Relaxed structures from a DFT study of iPrOH adsorbed on fluorinated α-Al2O3(0001), with 15.3 bridging F per nm²

They can include metastable forms and reference structures, such as a clean host or a free molecule. Learned potentials proposed many of the starting structures, and made any amorphous part.

The free adsorbate (C3H8O), relaxed in r2SCAN+rVV10:
12
C3H8O
C -0.064 1.376 -0.13
C 0.309 -0.077 -0.329
C -0.706 -1.024 0.286
O 1.597 -0.245 0.273
H -0.143 1.597 0.937
H 0.696 2.027 -0.56
H -1.022 1.595 -0.603
H 0.386 -0.282 -1.407
H -0.406 -2.066 0.148
H -0.798 -0.831 1.357
H -1.687 -0.897 -0.177
H 1.838 -1.173 0.206

A slab (Al42C3F42H8O43), relaxed in r2SCAN+rVV10 with the first 28 atoms held:
138
Lattice="12.5758 0 0 -6.2879 10.891 0 0 0 27" pbc="T T F"
F 10.91 0.639 5
F 1.387 1.123 5.001
F 3.873 1.349 5.001
F 6.419 2.195 5.001
F 9.472 2.679 5
F -0.618 2.905 5
F 1.928 3.751 5
F 4.981 4.235 5
F 7.466 4.461 5
F -2.563 5.307 5
F 0.489 5.791 5
F 2.975 6.017 5
F 5.521 6.863 5
F -4.002 7.347 5
F -1.516 7.573 5
F 1.03 8.419 5.001
F 4.082 8.903 5
F 6.568 9.129 5
F -3.462 9.975 5
F -0.409 10.459 5
F 2.077 10.684 5
Al 5.391 1.038 5.824
Al 0.899 2.593 5.824
Al 8.984 4.149 5.824
Al 4.492 5.705 5.824
Al 0.001 7.261 5.824
Al -4.49 8.817 5.824
Al 3.594 10.373 5.824
Al 2.696 0.52 6.153
Al 10.78 2.075 6.152
Al 6.288 3.63 6.153
Al 1.799 5.186 6.153
Al -2.694 6.742 6.152
Al 5.391 8.298 6.152
Al 0.899 9.854 6.152
O 4.28 0.076 7.066
O 6.779 0.555 7.065
O 9.605 0.924 7.066
O -0.213 1.633 7.065
O 2.287 2.113 7.068
O 5.113 2.48 7.068
O 7.874 3.188 7.065
O 10.372 3.668 7.065
O 0.622 4.036 7.066
O 3.382 4.743 7.068
O 5.88 5.224 7.066
O 8.707 5.592 7.066
O -1.11 6.3 7.066
O 1.388 6.78 7.065
O 4.216 7.148 7.065
O 6.975 7.855 7.066
O -3.103 8.335 7.065
O -0.277 8.704 7.066
O 2.483 9.412 7.066
O 4.982 9.891 7.065
O -4.768 10.258 7.065
Al 0.001 0.001 7.878
Al 8.085 1.556 7.879
Al 3.594 3.112 7.897
Al -0.897 4.668 7.879
Al 7.187 6.223 7.88
Al 2.696 7.779 7.879
Al -1.796 9.336 7.879
Al 5.39 1.04 8.426
Al 0.902 2.594 8.425
Al 8.985 4.149 8.425
Al 4.492 5.703 8.426
Al 0 7.262 8.424
Al -4.492 8.815 8.424
Al 3.594 10.373 8.425
O 8.363 0.112 9.243
O 11.188 0.482 9.242
O 1.109 0.957 9.235
O 3.871 1.669 9.244
O 6.704 2.038 9.236
O 9.201 2.517 9.241
O -0.619 3.224 9.243
O 2.206 3.593 9.246
O 4.704 4.074 9.246
O 7.465 4.781 9.239
O -2.285 5.15 9.242
O 0.213 5.629 9.24
O 2.97 6.341 9.237
O 5.798 6.705 9.242
O 8.299 7.184 9.242
O -1.519 7.892 9.243
O 1.305 8.264 9.241
O 3.807 8.741 9.242
O 6.563 9.445 9.241
O -3.184 9.816 9.239
O -0.685 10.298 9.243
Al 2.693 0.519 10.15
Al 10.782 2.074 10.161
Al 6.291 3.629 10.158
Al 1.798 5.188 10.153
Al -2.695 6.742 10.162
Al 5.389 8.296 10.162
Al 0.898 9.856 10.162
Al 8.088 1.557 10.474
Al 3.598 3.112 10.514
Al -0.897 4.668 10.474
Al 7.185 6.221 10.476
Al 2.694 7.781 10.473
Al -1.797 9.336 10.473
Al 6.288 10.888 10.472
F 7.058 0.404 11.311
F 9.602 1.243 11.311
F -0.482 1.466 11.311
F 2.538 1.948 11.291
F 5.134 2.774 11.286
F 7.609 3.027 11.307
F -1.921 3.512 11.313
F 0.618 4.358 11.314
F 3.106 4.605 11.298
F 6.16 5.064 11.309
F 8.701 5.911 11.311
F -1.383 6.135 11.312
F 1.66 6.629 11.306
F 4.207 7.466 11.31
F 6.699 7.69 11.312
F -2.824 8.181 11.312
F -0.284 9.027 11.314
F 2.208 9.248 11.312
F 5.26 9.735 11.311
F -4.773 10.571 11.306
F -2.287 10.804 11.31
H 5.153 1.102 13.351
O 3.617 3.243 13.648
H 2.679 0.699 13.685
H 2.758 3.639 13.823
C 5.197 1.617 14.312
H 5.967 2.387 14.255
C 2.734 1.207 14.649
C 3.854 2.233 14.64
H 1.768 1.68 14.844
H 5.48 0.895 15.079
H 2.902 0.459 15.427
H 3.911 2.716 15.626

A slab (Al42C3F42H8O43), relaxed in r2SCAN+rVV10 with the first 28 atoms held:
138
Lattice="12.5758 0 0 -6.2879 10.891 0 0 0 27" pbc="T T F"
F 10.91 0.639 5
F 1.387 1.123 5.001
F 3.873 1.349 5.001
F 6.419 2.195 5.001
F 9.472 2.679 5
F -0.618 2.905 5
F 1.928 3.751 5
F 4.981 4.235 5
F 7.466 4.461 5
F -2.563 5.307 5
F 0.489 5.791 5
F 2.975 6.017 5
F 5.521 6.863 5
F -4.002 7.347 5
F -1.516 7.573 5
F 1.03 8.419 5.001
F 4.082 8.903 5
F 6.568 9.129 5
F -3.462 9.975 5
F -0.409 10.459 5
F 2.077 10.684 5
Al 5.391 1.038 5.824
Al 0.899 2.593 5.824
Al 8.984 4.149 5.824
Al 4.492 5.705 5.824
Al 0.001 7.261 5.824
Al -4.49 8.817 5.824
Al 3.594 10.373 5.824
Al 2.696 0.519 6.153
Al 10.78 2.076 6.153
Al 6.289 3.631 6.152
Al 1.796 5.186 6.153
Al -2.693 6.741 6.153
Al 5.39 8.298 6.151
Al 0.899 9.854 6.152
O 4.28 0.076 7.066
O 6.778 0.556 7.066
O 9.604 0.923 7.065
O -0.212 1.632 7.066
O 2.287 2.111 7.065
O 5.113 2.48 7.066
O 7.872 3.188 7.065
O 10.372 3.668 7.068
O 0.622 4.036 7.068
O 3.382 4.744 7.065
O 5.88 5.224 7.066
O 8.707 5.592 7.065
O -1.109 6.299 7.068
O 1.389 6.779 7.066
O 4.216 7.147 7.066
O 6.974 7.856 7.066
O -3.103 8.336 7.065
O -0.275 8.704 7.065
O 2.483 9.411 7.066
O 4.981 9.89 7.066
O -4.768 10.259 7.066
Al 0 0.001 7.881
Al 8.086 1.557 7.879
Al 3.593 3.111 7.879
Al -0.897 4.667 7.897
Al 7.188 6.224 7.878
Al 2.695 7.779 7.879
Al -1.795 9.335 7.879
Al 5.39 1.037 8.425
Al 0.898 2.595 8.426
Al 8.986 4.148 8.426
Al 4.493 5.705 8.425
Al 0 7.258 8.426
Al -4.491 8.819 8.424
Al 3.593 10.371 8.425
O 8.359 0.109 9.241
O 11.188 0.48 9.239
O 1.112 0.962 9.242
O 3.871 1.668 9.242
O 6.696 2.038 9.242
O 9.193 2.511 9.235
O -0.619 3.225 9.246
O 2.211 3.594 9.237
O 4.709 4.073 9.241
O 7.465 4.78 9.242
O -2.286 5.149 9.244
O 0.213 5.629 9.246
O 2.973 6.336 9.241
O 5.799 6.706 9.243
O 8.298 7.185 9.24
O -1.521 7.897 9.236
O 1.307 8.26 9.243
O 3.807 8.74 9.242
O 6.565 9.448 9.243
O -3.185 9.82 9.241
O -0.684 10.297 9.242
Al 2.694 0.521 10.162
Al 10.778 2.073 10.157
Al 6.29 3.63 10.161
Al 1.798 5.185 10.154
Al -2.692 6.744 10.151
Al 5.391 8.299 10.162
Al 0.897 9.852 10.161
Al 0 0.003 10.477
Al 8.085 1.553 10.473
Al 3.596 3.113 10.474
Al -0.899 4.664 10.514
Al 7.188 6.224 10.473
Al 2.695 7.778 10.474
Al -1.798 9.337 10.473
F 7.055 0.399 11.311
F 9.597 1.232 11.306
F -0.49 1.469 11.309
F 2.567 1.959 11.31
F 5.11 2.8 11.312
F 7.601 3.022 11.311
F -1.961 3.503 11.284
F 0.638 4.345 11.3
F 3.114 4.584 11.306
F 6.164 5.068 11.313
F 8.704 5.914 11.31
F -1.378 6.164 11.292
F 1.67 6.622 11.314
F 4.209 7.466 11.312
F 6.701 7.69 11.312
F -2.83 8.184 11.306
F -0.285 9.021 11.311
F 2.207 9.244 11.313
F 5.261 9.736 11.312
F -4.774 10.58 11.312
F -2.283 10.804 11.312
H 9.134 4.215 13.334
O -0.827 4.567 13.655
H -2.638 6.58 13.701
H -0.079 5.141 13.847
H 9.892 2.878 14.211
C 9.567 3.916 14.29
C -1.841 4.813 14.641
C -2.229 6.281 14.667
H -1.365 6.913 14.887
H 8.794 3.983 15.057
H -2.983 6.467 15.436
H -1.449 4.522 15.626

A slab (Al42C3F42H8O43), relaxed in r2SCAN+rVV10 with the first 28 atoms held:
138
Lattice="12.5758 0 0 -6.2879 10.891 0 0 0 27" pbc="T T F"
F 10.91 0.639 5
F 1.387 1.123 5.001
F 3.873 1.349 5.001
F 6.419 2.195 5.001
F 9.472 2.679 5
F -0.618 2.905 5
F 1.928 3.751 5
F 4.981 4.235 5
F 7.466 4.461 5
F -2.563 5.307 5
F 0.489 5.791 5
F 2.975 6.017 5
F 5.521 6.863 5
F -4.002 7.347 5
F -1.516 7.573 5
F 1.03 8.419 5.001
F 4.082 8.903 5
F 6.568 9.129 5
F -3.462 9.975 5
F -0.409 10.459 5
F 2.077 10.684 5
Al 5.391 1.038 5.824
Al 0.899 2.593 5.824
Al 8.984 4.149 5.824
Al 4.492 5.705 5.824
Al 0.001 7.261 5.824
Al -4.49 8.817 5.824
Al 3.594 10.373 5.824
Al 2.696 0.519 6.152
Al 10.78 2.074 6.152
Al 6.289 3.631 6.152
Al 1.797 5.188 6.153
Al -2.694 6.742 6.152
Al 5.389 8.298 6.153
Al 0.9 9.854 6.153
O 4.28 0.077 7.066
O 6.778 0.557 7.065
O 9.606 0.925 7.065
O -0.212 1.631 7.066
O 2.287 2.112 7.066
O 5.113 2.481 7.066
O 7.873 3.188 7.066
O 10.371 3.668 7.065
O 0.622 4.035 7.065
O 3.381 4.744 7.066
O 5.88 5.223 7.065
O 8.707 5.592 7.065
O -1.111 6.3 7.064
O 1.389 6.78 7.068
O 4.215 7.148 7.068
O 6.976 7.856 7.065
O -3.102 8.336 7.066
O -0.276 8.704 7.066
O 2.484 9.411 7.068
O 4.982 9.891 7.066
O -4.767 10.259 7.066
Al 0.001 -0.001 7.88
Al 8.086 1.556 7.88
Al 3.594 3.112 7.879
Al -0.897 4.669 7.878
Al 7.187 6.224 7.878
Al 2.695 7.78 7.896
Al -1.794 9.336 7.88
Al 5.391 1.039 8.425
Al 0.898 2.592 8.424
Al 8.984 4.149 8.425
Al 4.491 5.707 8.425
Al 0.003 7.262 8.426
Al -4.488 8.817 8.424
Al 3.592 10.371 8.427
O 8.36 0.118 9.237
O 11.188 0.481 9.242
O 1.112 0.961 9.243
O 3.87 1.67 9.243
O 6.695 2.042 9.241
O 9.197 2.518 9.242
O -0.623 3.222 9.241
O 2.205 3.593 9.24
O 4.705 4.075 9.243
O 7.464 4.78 9.242
O -2.287 5.15 9.242
O 0.21 5.624 9.234
O 2.974 6.337 9.245
O 5.804 6.706 9.236
O 8.302 7.185 9.241
O -1.518 7.892 9.242
O 1.308 8.262 9.244
O 3.807 8.741 9.247
O 6.567 9.448 9.239
O -3.184 9.818 9.242
O -0.685 10.297 9.24
Al 2.695 0.519 10.163
Al 10.778 2.073 10.162
Al 6.288 3.632 10.161
Al 1.794 5.186 10.15
Al -2.692 6.743 10.161
Al 5.393 8.298 10.152
Al 0.901 9.856 10.159
Al 0 -0.001 10.476
Al 8.083 1.557 10.475
Al 3.593 3.114 10.475
Al -0.898 4.665 10.473
Al 7.191 6.224 10.471
Al 2.693 7.782 10.511
Al -1.795 9.337 10.475
F 7.048 0.407 11.305
F 9.597 1.244 11.31
F -0.487 1.466 11.312
F 2.566 1.959 11.312
F 5.106 2.805 11.313
F 7.598 3.027 11.311
F -1.926 3.512 11.311
F 0.616 4.348 11.307
F 3.104 4.582 11.312
F 6.16 5.073 11.311
F 8.703 5.911 11.311
F -1.38 6.134 11.31
F 1.634 6.615 11.284
F 4.232 7.447 11.296
F 6.707 7.693 11.307
F -2.821 8.18 11.312
F -0.281 9.024 11.31
F 2.213 9.272 11.297
F 5.263 9.731 11.31
F -4.773 10.579 11.312
F -2.282 10.804 11.311
H 0.21 7.41 13.332
H 3.686 7.347 13.745
O 2.77 7.636 13.685
H 1.977 5.725 13.769
C 1.955 6.66 14.349
C 0.545 7.208 14.349
H -0.142 6.494 14.805
H 0.507 8.141 14.917
H 3.5 6.016 15.724
C 2.474 6.391 15.75
H 1.86 5.64 16.253
H 2.456 7.309 16.341
